Relaxed surfaces of MnGe2Te4 (R-3m)

Miller indices refer to the conventional cell with roughly a = 4.0 Å, c = 39.9 Å. A slab's termination, or an adsorbate's site, needn't be the most stable one. Unless it was free, the lattice is the bulk crystal's, which may come from another functional.

A (0001) slab (8 Ge, 4 Mn and 16 Te atoms), relaxed in r2SCAN+rVV10:
28
Lattice="3.9958 0 0 0 13.8283 0 0 0 24.7342" pbc="T T F"
Te 1.998 3.166 7.144
Te 1.998 10.08 7.144
Te 0 6.631 7.175
Te 0 13.545 7.175
Ge 0 2.031 8.654
Ge 1.998 5.458 8.659
Ge 0 8.946 8.654
Ge 1.998 12.372 8.659
Te 1.998 0.829 10.805
Te 1.998 7.743 10.805
Te 0 4.292 10.858
Te 0 11.206 10.858
Mn 1.998 3.087 12.371
Mn 0 6.616 12.363
Mn 1.998 10.001 12.371
Mn 0 13.53 12.363
Te 0 1.96 13.929
Te 1.998 5.411 13.877
Te 0 8.874 13.929
Te 1.998 12.325 13.877
Ge 1.998 0.758 16.081
Ge 0 4.245 16.075
Ge 1.998 7.672 16.081
Ge 0 11.159 16.075
Te 1.998 3.073 17.559
Te 0 6.537 17.591
Te 1.998 9.987 17.559
Te 0 13.451 17.591
